Relaxed structures from a DFT study of the Ga vacancy at the threading edge (a-type) dislocation in GaN (P63mc)

They can include metastable forms and reference structures, such as a clean host or a free molecule. Learned potentials proposed many of the starting structures, and made any amorphous part.

The defect in the dipole's cell (Ga339N340, net moment 1 μB), relaxed in r2SCAN:
679
Lattice="27.1054 0 -0.0001 1.511 27.6512 -0.0001 0 0 10.3674" pbc="T T T"
Ga 16.192 1.612 0.003
Ga 19.525 1.557 0.001
Ga 12.826 1.761 0.003
Ga 9.431 1.939 0.002
Ga 17.882 4.291 0
Ga 14.592 4.383 -0.001
Ga 4.123 4.734 -0.001
Ga 7.869 4.75 0.002
Ga 19.523 7.009 -0.001
Ga 16.332 7.072 0
Ga 17.972 9.799 0.005
Ga 21.076 9.765 0
Ga 14.909 9.945 0.006
Ga 11.895 10.135 0.004
Ga 19.519 12.529 0.005
Ga 16.498 12.691 0.01
Ga 13.503 12.903 0.008
Ga 10.527 13.132 0.004
Ga 7.512 13.294 -0.001
Ga 18.062 15.411 0.02
Ga 15.089 15.67 0.016
Ga 12.087 15.871 0.011
Ga 9.048 16.022 0.005
Ga 19.671 18.074 0.038
Ga 22.407 18.113 0.049
Ga 16.762 18.42 0.036
Ga 13.725 18.61 0.018
Ga 7.506 18.819 0.002
Ga 10.636 18.75 0.009
Ga 15.632 21.285 0.028
Ga 12.37 21.444 0.011
Ga 9.129 21.539 0.004
Ga 21.055 23.72 0.012
Ga 17.561 23.881 0.02
Ga 24.525 23.907 0.006
Ga 14.168 24.067 0.011
Ga 10.821 24.219 0.005
Ga 7.509 24.277 0
Ga 19.356 26.498 0.006
Ga 22.726 26.504 0.001
Ga 15.956 26.65 0.009
Ga 26.136 26.661 0
Ga 12.565 26.828 0.005
Ga 9.182 26.983 0.001
Ga 18.961 21.101 0.079
Ga 23.156 21.138 0.075
N 2.095 7.367 1.95
N 17.973 9.806 1.949
N 21.078 9.769 1.944
N 24.173 9.855 1.939
N 27.209 10.066 1.938
N 11.878 10.152 1.95
N 3.034 10.386 1.92
N 8.944 10.425 1.926
N 5.988 10.658 1.899
N 19.519 12.537 1.939
N 22.575 12.564 1.928
N 25.572 12.795 1.93
N 1.43 13.081 1.929
N 10.535 13.145 1.943
N 4.435 13.303 1.926
N 7.526 13.323 1.931
N 21.026 15.224 1.906
N 23.992 15.506 1.917
N 26.956 15.801 1.926
N 2.875 16 1.932
N 9.062 16.039 1.944
N 5.966 16.077 1.938
N 19.655 18.145 1.95
N 22.354 18.191 1.917
N 25.306 18.517 1.908
N 1.25 18.699 1.93
N 4.368 18.803 1.94
N 7.512 18.822 1.947
N 23.249 21.171 1.934
N 26.481 21.32 1.945
N 2.64 21.474 1.947
N 19.522 1.536 1.966
N 16.194 1.587 1.968
N 22.863 1.58 1.964
N 12.827 1.734 1.969
N 26.255 1.726 1.963
N 2.563 1.905 1.966
N 9.429 1.916 1.97
N 5.999 2.08 1.974
N 17.88 4.277 1.962
N 21.167 4.264 1.96
N 24.479 4.336 1.959
N 14.585 4.369 1.964
N 0.736 4.496 1.962
N 11.245 4.531 1.967
N 4.171 4.707 1.971
N 7.822 4.724 1.974
N 19.524 7.004 1.955
N 22.737 7.027 1.952
N 16.32 7.071 1.957
N 25.96 7.146 1.951
N 13.12 7.215 1.959
N 9.893 7.415 1.956
N 5.212 7.801 1.95
N 6.781 7.811 1.952
N 14.906 9.959 1.953
N 16.508 12.713 1.951
N 13.513 12.926 1.953
N 18.069 15.445 1.951
N 15.1 15.698 1.959
N 12.099 15.89 1.952
N 16.755 18.445 1.969
N 13.725 18.624 1.96
N 10.642 18.759 1.953
N 19.047 21.028 2.027
N 15.65 21.267 1.98
N 12.378 21.434 1.966
N 5.892 21.544 1.952
N 9.135 21.53 1.958
N 21.044 23.678 1.985
N 17.578 23.829 1.986
N 24.544 23.912 1.964
N 14.176 24.037 1.973
N 27.938 24.07 1.955
N 4.192 24.213 1.958
N 10.829 24.196 1.967
N 7.513 24.258 1.962
N 19.358 26.467 1.976
N 22.718 26.478 1.97
N 15.964 26.614 1.973
N 26.14 26.64 1.963
N 2.44 26.806 1.962
N 12.571 26.798 1.97
N 5.833 26.958 1.966
N 9.189 26.957 1.969
Ga 23.914 17.366 2.545
Ga 24.857 20.328 2.537
Ga 17.853 0.677 2.595
Ga 21.198 0.682 2.592
Ga 14.483 0.812 2.596
Ga 24.589 0.823 2.591
Ga 0.889 0.993 2.592
Ga 11.093 0.992 2.596
Ga 4.31 1.163 2.59
Ga 7.686 1.163 2.592
Ga 16.217 3.436 2.594
Ga 19.522 3.383 2.593
Ga 22.836 3.425 2.591
Ga 12.884 3.58 2.595
Ga 26.191 3.564 2.591
Ga 2.487 3.747 2.595
Ga 9.502 3.763 2.598
Ga 5.998 3.961 2.597
Ga 17.907 6.12 2.594
Ga 21.138 6.105 2.592
Ga 14.683 6.214 2.595
Ga 24.38 6.176 2.589
Ga 0.534 6.333 2.588
Ga 11.449 6.375 2.593
Ga 3.82 6.534 2.59
Ga 8.174 6.553 2.594
Ga 19.519 8.841 2.595
Ga 16.397 8.911 2.599
Ga 22.654 8.864 2.592
Ga 25.762 8.982 2.591
Ga 13.322 9.06 2.599
Ga 1.699 9.195 2.592
Ga 10.291 9.25 2.599
Ga 4.609 9.56 2.587
Ga 7.377 9.576 2.589
Ga 17.973 11.634 2.6
Ga 21.059 11.595 2.591
Ga 24.138 11.686 2.586
Ga 14.946 11.804 2.601
Ga 27.145 11.913 2.583
Ga 11.947 12.005 2.597
Ga 3.001 12.21 2.586
Ga 8.973 12.248 2.593
Ga 5.985 12.415 2.589
Ga 19.505 14.344 2.6
Ga 22.585 14.378 2.577
Ga 16.511 14.548 2.604
Ga 25.559 14.639 2.573
Ga 13.535 14.775 2.601
Ga 1.42 14.916 2.58
Ga 10.534 14.979 2.597
Ga 4.437 15.11 2.588
Ga 7.505 15.129 2.593
Ga 21.062 16.999 2.558
Ga 18.119 17.266 2.614
Ga 15.174 17.544 2.612
Ga 26.878 17.644 2.57
Ga 12.14 17.728 2.601
Ga 2.832 17.826 2.582
Ga 5.943 17.899 2.589
Ga 9.06 17.864 2.595
Ga 17.212 20.242 2.605
Ga 13.949 20.451 2.597
Ga 28.148 20.523 2.569
Ga 4.282 20.631 2.582
Ga 10.726 20.589 2.594
Ga 7.508 20.652 2.589
Ga 19.269 22.892 2.613
Ga 22.877 22.899 2.577
Ga 15.815 23.102 2.604
Ga 26.281 23.144 2.57
Ga 2.544 23.304 2.581
Ga 12.461 23.269 2.597
Ga 5.861 23.378 2.587
Ga 9.155 23.365 2.592
Ga 21.046 25.563 2.594
Ga 17.63 25.69 2.596
Ga 24.47 25.731 2.59
Ga 14.226 25.879 2.598
Ga 27.877 25.901 2.586
Ga 10.848 26.041 2.594
Ga 4.164 26.053 2.588
Ga 7.509 26.102 2.591
Ga 20.505 19.75 2.688
N 21.699 19.893 4.409
N 17.911 6.125 4.548
N 21.13 6.113 4.545
N 14.707 6.214 4.548
N 24.354 6.182 4.542
N 0.452 6.324 4.538
N 11.533 6.362 4.544
N 3.564 6.492 4.52
N 8.437 6.51 4.523
N 19.515 8.838 4.54
N 16.399 8.902 4.543
N 22.647 8.859 4.535
N 13.338 9.042 4.542
N 25.745 8.97 4.531
N 1.662 9.173 4.527
N 10.332 9.226 4.536
N 4.538 9.545 4.499
N 7.453 9.56 4.502
N 17.963 11.622 4.539
N 21.056 11.585 4.53
N 24.142 11.671 4.524
N 14.935 11.781 4.542
N 27.153 11.891 4.524
N 11.943 11.983 4.542
N 2.999 12.202 4.518
N 8.978 12.241 4.526
N 5.986 12.379 4.51
N 19.494 14.331 4.53
N 22.585 14.359 4.509
N 16.49 14.519 4.542
N 25.575 14.609 4.513
N 13.522 14.753 4.547
N 1.431 14.901 4.521
N 10.526 14.966 4.539
N 4.445 15.092 4.523
N 7.498 15.112 4.529
N 21.016 16.987 4.486
N 18.07 17.224 4.539
N 23.961 17.3 4.482
N 26.89 17.624 4.516
N 12.134 17.716 4.549
N 2.837 17.816 4.527
N 5.942 17.893 4.534
N 9.054 17.855 4.541
N 24.878 20.313 4.516
N 28.145 20.528 4.532
N 4.279 20.639 4.54
N 7.505 20.658 4.546
N 26.278 23.175 4.543
N 2.544 23.329 4.546
N 5.861 23.398 4.549
N 17.849 0.702 4.562
N 21.199 0.706 4.56
N 14.477 0.843 4.56
N 24.587 0.852 4.555
N 0.889 1.024 4.556
N 11.091 1.02 4.561
N 4.316 1.198 4.561
N 7.68 1.197 4.564
N 19.521 3.4 4.554
N 22.833 3.445 4.552
N 16.217 3.454 4.556
N 12.89 3.597 4.556
N 26.182 3.583 4.552
N 2.474 3.763 4.559
N 9.515 3.775 4.563
N 5.999 4.022 4.573
N 15.163 17.524 4.558
N 17.161 20.255 4.567
N 13.934 20.455 4.559
N 10.72 20.593 4.552
N 19.23 22.94 4.588
N 22.839 22.975 4.559
N 15.807 23.128 4.573
N 12.457 23.29 4.562
N 9.153 23.383 4.555
N 21.035 25.592 4.572
N 17.617 25.734 4.565
N 24.463 25.759 4.559
N 14.22 25.911 4.563
N 27.878 25.936 4.552
N 4.169 26.085 4.554
N 7.509 26.127 4.556
N 10.843 26.069 4.561
N 20.146 19.82 4.651
Ga 4.884 7.72 5.083
Ga 7.111 7.733 5.086
Ga 22.384 18.157 5.068
Ga 23.13 21.115 5.075
Ga 26.449 21.331 5.145
Ga 16.192 1.613 5.186
Ga 19.524 1.557 5.184
Ga 22.865 1.605 5.182
Ga 12.825 1.762 5.186
Ga 26.25 1.751 5.182
Ga 2.557 1.93 5.182
Ga 9.431 1.94 5.185
Ga 5.998 2.115 5.18
Ga 17.882 4.291 5.183
Ga 21.166 4.28 5.182
Ga 14.591 4.383 5.183
Ga 24.471 4.353 5.179
Ga 0.715 4.508 5.176
Ga 11.264 4.542 5.179
Ga 4.123 4.734 5.183
Ga 7.868 4.75 5.185
Ga 19.523 7.009 5.183
Ga 22.724 7.033 5.18
Ga 16.332 7.072 5.184
Ga 25.915 7.147 5.176
Ga 13.165 7.21 5.182
Ga 1.947 7.357 5.176
Ga 10.042 7.402 5.181
Ga 17.972 9.798 5.189
Ga 21.076 9.764 5.184
Ga 24.169 9.849 5.18
Ga 14.908 9.943 5.189
Ga 11.894 10.135 5.188
Ga 27.194 10.055 5.178
Ga 3.011 10.384 5.174
Ga 8.968 10.421 5.18
Ga 5.989 10.582 5.166
Ga 19.518 12.526 5.189
Ga 22.581 12.557 5.177
Ga 16.494 12.687 5.192
Ga 25.582 12.778 5.171
Ga 13.502 12.902 5.191
Ga 1.437 13.07 5.173
Ga 10.526 13.131 5.187
Ga 4.447 13.276 5.178
Ga 7.512 13.294 5.182
Ga 21.038 15.236 5.181
Ga 18.049 15.403 5.196
Ga 24.002 15.485 5.155
Ga 15.085 15.669 5.197
Ga 26.963 15.784 5.166
Ga 12.085 15.87 5.193
Ga 2.883 15.985 5.176
Ga 9.047 16.022 5.188
Ga 5.963 16.064 5.182
Ga 19.63 18.043 5.206
Ga 16.746 18.423 5.211
Ga 25.291 18.497 5.152
Ga 13.715 18.612 5.199
Ga 1.242 18.693 5.169
Ga 4.362 18.801 5.178
Ga 7.504 18.819 5.185
Ga 10.632 18.751 5.192
Ga 18.844 21.123 5.195
Ga 15.603 21.285 5.188
Ga 12.36 21.445 5.189
Ga 2.628 21.486 5.171
Ga 9.125 21.539 5.186
Ga 5.884 21.555 5.18
Ga 21.044 23.714 5.197
Ga 17.553 23.896 5.2
Ga 24.525 23.91 5.177
Ga 14.163 24.071 5.193
Ga 27.931 24.094 5.174
Ga 4.189 24.236 5.179
Ga 10.819 24.22 5.188
Ga 7.508 24.278 5.183
Ga 19.354 26.499 5.188
Ga 22.724 26.503 5.184
Ga 15.954 26.655 5.19
Ga 26.136 26.662 5.182
Ga 2.438 26.835 5.181
Ga 12.563 26.83 5.188
Ga 5.835 26.985 5.181
Ga 9.181 26.984 5.184
N 22.437 18.126 7.018
N 19.523 1.534 7.149
N 22.861 1.576 7.148
N 26.253 1.724 7.147
N 2.563 1.906 7.15
N 17.881 4.277 7.145
N 21.167 4.264 7.143
N 24.478 4.335 7.143
N 14.585 4.37 7.148
N 0.735 4.495 7.145
N 19.524 7.005 7.138
N 22.737 7.027 7.136
N 16.321 7.071 7.141
N 25.96 7.145 7.135
N 13.119 7.214 7.143
N 2.095 7.366 7.133
N 9.893 7.415 7.139
N 5.211 7.801 7.134
N 6.781 7.811 7.136
N 17.975 9.808 7.133
N 21.078 9.771 7.128
N 24.172 9.856 7.123
N 14.905 9.956 7.136
N 27.21 10.063 7.121
N 11.878 10.151 7.133
N 3.034 10.385 7.104
N 8.943 10.425 7.11
N 5.988 10.657 7.083
N 19.523 12.545 7.123
N 22.572 12.57 7.111
N 16.504 12.703 7.134
N 25.574 12.787 7.112
N 13.511 12.923 7.136
N 1.43 13.079 7.113
N 10.534 13.144 7.127
N 4.435 13.303 7.11
N 7.526 13.322 7.114
N 21.033 15.264 7.1
N 18.05 15.422 7.13
N 24.002 15.484 7.091
N 15.093 15.692 7.143
N 26.959 15.795 7.108
N 12.094 15.888 7.136
N 2.876 16 7.115
N 9.059 16.038 7.128
N 5.966 16.076 7.122
N 19.584 18.066 7.12
N 25.328 18.51 7.096
N 13.703 18.627 7.144
N 1.261 18.703 7.112
N 4.371 18.805 7.123
N 7.51 18.823 7.131
N 10.633 18.76 7.137
N 18.66 21.15 7.145
N 23.364 21.168 7.052
N 15.534 21.297 7.15
N 26.538 21.345 7.106
N 12.341 21.443 7.146
N 2.656 21.48 7.127
N 5.893 21.547 7.135
N 9.124 21.533 7.141
N 24.54 23.892 7.144
N 27.944 24.076 7.137
N 4.194 24.216 7.141
N 10.821 24.202 7.15
N 7.511 24.261 7.145
N 26.137 26.633 7.147
N 2.441 26.808 7.145
N 5.833 26.96 7.149
N 16.194 1.588 7.152
N 12.823 1.74 7.152
N 9.427 1.919 7.154
N 5.999 2.082 7.158
N 11.244 4.533 7.151
N 4.171 4.707 7.155
N 7.821 4.725 7.158
N 16.72 18.449 7.156
N 21.026 23.648 7.173
N 17.538 23.874 7.168
N 14.156 24.054 7.156
N 19.354 26.466 7.159
N 22.715 26.466 7.154
N 15.953 26.629 7.156
N 12.565 26.806 7.153
N 9.186 26.96 7.152
Ga 23.989 17.297 7.739
Ga 22.231 19.863 7.733
Ga 25.044 20.329 7.745
Ga 17.854 0.678 7.779
Ga 21.197 0.676 7.776
Ga 14.478 0.821 7.781
Ga 24.587 0.82 7.775
Ga 0.889 0.994 7.776
Ga 11.09 0.997 7.781
Ga 4.31 1.164 7.774
Ga 7.684 1.165 7.776
Ga 16.217 3.437 7.778
Ga 19.523 3.382 7.777
Ga 22.836 3.423 7.775
Ga 12.882 3.583 7.779
Ga 26.19 3.562 7.774
Ga 2.486 3.748 7.779
Ga 9.5 3.765 7.782
Ga 5.997 3.962 7.781
Ga 17.908 6.12 7.778
Ga 21.138 6.105 7.776
Ga 14.683 6.215 7.778
Ga 24.379 6.176 7.773
Ga 0.533 6.332 7.772
Ga 11.448 6.376 7.777
Ga 3.82 6.533 7.774
Ga 8.174 6.554 7.778
Ga 19.52 8.842 7.779
Ga 16.398 8.912 7.783
Ga 22.654 8.864 7.776
Ga 25.761 8.982 7.774
Ga 13.321 9.058 7.783
Ga 1.7 9.194 7.776
Ga 10.29 9.25 7.782
Ga 4.609 9.56 7.77
Ga 7.377 9.575 7.773
Ga 17.976 11.637 7.784
Ga 21.059 11.597 7.776
Ga 24.135 11.687 7.77
Ga 14.943 11.798 7.785
Ga 27.147 11.908 7.767
Ga 11.945 12.003 7.781
Ga 3.002 12.208 7.77
Ga 8.972 12.247 7.777
Ga 5.984 12.415 7.773
Ga 19.509 14.355 7.781
Ga 22.58 14.381 7.764
Ga 16.498 14.531 7.79
Ga 25.57 14.621 7.759
Ga 13.528 14.771 7.785
Ga 1.424 14.912 7.765
Ga 10.531 14.976 7.781
Ga 4.438 15.109 7.772
Ga 7.504 15.128 7.777
Ga 21.049 17.04 7.765
Ga 18.052 17.221 7.809
Ga 15.144 17.537 7.794
Ga 26.909 17.633 7.757
Ga 12.126 17.725 7.785
Ga 2.841 17.824 7.767
Ga 5.944 17.898 7.773
Ga 9.055 17.862 7.779
Ga 19.826 19.828 7.75
Ga 17.011 20.273 7.816
Ga 13.888 20.457 7.788
Ga 28.188 20.525 7.758
Ga 4.291 20.632 7.767
Ga 10.707 20.59 7.78
Ga 7.504 20.652 7.774
Ga 19.188 22.926 7.804
Ga 22.889 22.936 7.769
Ga 15.785 23.122 7.785
Ga 26.301 23.157 7.762
Ga 2.55 23.308 7.766
Ga 12.448 23.276 7.78
Ga 5.861 23.38 7.771
Ga 9.151 23.368 7.776
Ga 21.037 25.557 7.778
Ga 17.613 25.715 7.785
Ga 24.468 25.725 7.774
Ga 14.218 25.89 7.783
Ga 27.88 25.906 7.772
Ga 10.845 26.045 7.778
Ga 4.165 26.055 7.772
Ga 7.508 26.104 7.775
N 17.849 0.701 9.746
N 21.199 0.706 9.742
N 14.478 0.841 9.746
N 24.587 0.851 9.738
N 0.889 1.024 9.74
N 11.092 1.019 9.746
N 4.316 1.198 9.745
N 7.681 1.196 9.748
N 19.521 3.399 9.738
N 22.833 3.445 9.735
N 16.217 3.453 9.739
N 12.89 3.596 9.741
N 26.182 3.583 9.735
N 2.474 3.762 9.743
N 9.515 3.775 9.747
N 17.911 6.126 9.731
N 21.13 6.113 9.729
N 14.707 6.215 9.731
N 24.354 6.181 9.726
N 0.452 6.323 9.722
N 11.533 6.362 9.728
N 3.564 6.491 9.704
N 8.437 6.51 9.707
N 19.515 8.838 9.723
N 16.399 8.903 9.726
N 22.647 8.859 9.719
N 13.339 9.043 9.726
N 25.746 8.97 9.714
N 1.662 9.173 9.711
N 10.333 9.226 9.72
N 4.538 9.545 9.683
N 7.453 9.56 9.686
N 17.965 11.624 9.722
N 21.057 11.586 9.714
N 24.143 11.671 9.707
N 14.938 11.784 9.727
N 27.153 11.89 9.709
N 11.944 11.984 9.725
N 2.999 12.201 9.702
N 8.979 12.242 9.71
N 5.987 12.379 9.694
N 19.497 14.335 9.708
N 22.591 14.359 9.692
N 16.499 14.527 9.729
N 25.577 14.607 9.698
N 13.526 14.754 9.731
N 1.432 14.9 9.704
N 10.528 14.966 9.723
N 4.446 15.092 9.707
N 7.5 15.112 9.713
N 21.044 17.002 9.671
N 18.103 17.239 9.734
N 23.961 17.299 9.667
N 15.176 17.525 9.74
N 26.896 17.621 9.698
N 12.14 17.716 9.734
N 2.839 17.816 9.711
N 5.944 17.893 9.719
N 9.057 17.856 9.726
N 20.258 19.833 9.681
N 21.818 19.858 9.656
N 24.885 20.313 9.697
N 28.145 20.528 9.718
N 4.281 20.639 9.725
N 10.726 20.593 9.739
N 7.507 20.658 9.731
N 22.839 22.96 9.729
N 26.28 23.17 9.728
N 2.545 23.328 9.73
N 12.459 23.288 9.746
N 5.862 23.398 9.733
N 9.154 23.382 9.739
N 24.463 25.755 9.739
N 14.222 25.908 9.748
N 27.878 25.935 9.736
N 4.169 26.085 9.738
N 7.51 26.127 9.74
N 10.843 26.068 9.745
N 5.999 4.022 9.757
N 17.208 20.257 9.78
N 13.951 20.455 9.752
N 19.241 22.924 9.774
N 15.812 23.123 9.755
N 21.036 25.594 9.751
N 17.62 25.727 9.755
Ga 4.885 7.72 10.267
Ga 7.111 7.733 10.271
Ga 5.989 10.582 10.349
Ga 25.296 18.493 10.345
Ga 22.865 1.606 10.366
Ga 26.25 1.751 10.365
Ga 2.557 1.929 10.366
Ga 5.998 2.115 10.364
Ga 21.166 4.28 10.366
Ga 24.471 4.354 10.362
Ga 0.715 4.508 10.36
Ga 11.264 4.541 10.364
Ga 22.724 7.033 10.364
Ga 25.916 7.147 10.36
Ga 13.165 7.21 10.366
Ga 1.948 7.357 10.36
Ga 10.042 7.402 10.365
Ga 24.169 9.849 10.364
Ga 27.194 10.054 10.362
Ga 3.011 10.384 10.358
Ga 8.968 10.421 10.364
Ga 22.582 12.557 10.363
Ga 25.583 12.777 10.358
Ga 1.438 13.07 10.358
Ga 4.447 13.276 10.362
Ga 21.042 15.239 10.357
Ga 24.007 15.482 10.353
Ga 26.965 15.782 10.353
Ga 2.883 15.984 10.361
Ga 5.963 16.064 10.366
Ga 1.244 18.692 10.358
Ga 4.363 18.801 10.364
Ga 26.45 21.331 10.365
Ga 2.629 21.486 10.361
Ga 5.885 21.555 10.365
Ga 27.932 24.093 10.363
Ga 4.19 24.235 10.363
Ga 2.439 26.835 10.366
Ga 5.835 26.985 10.366
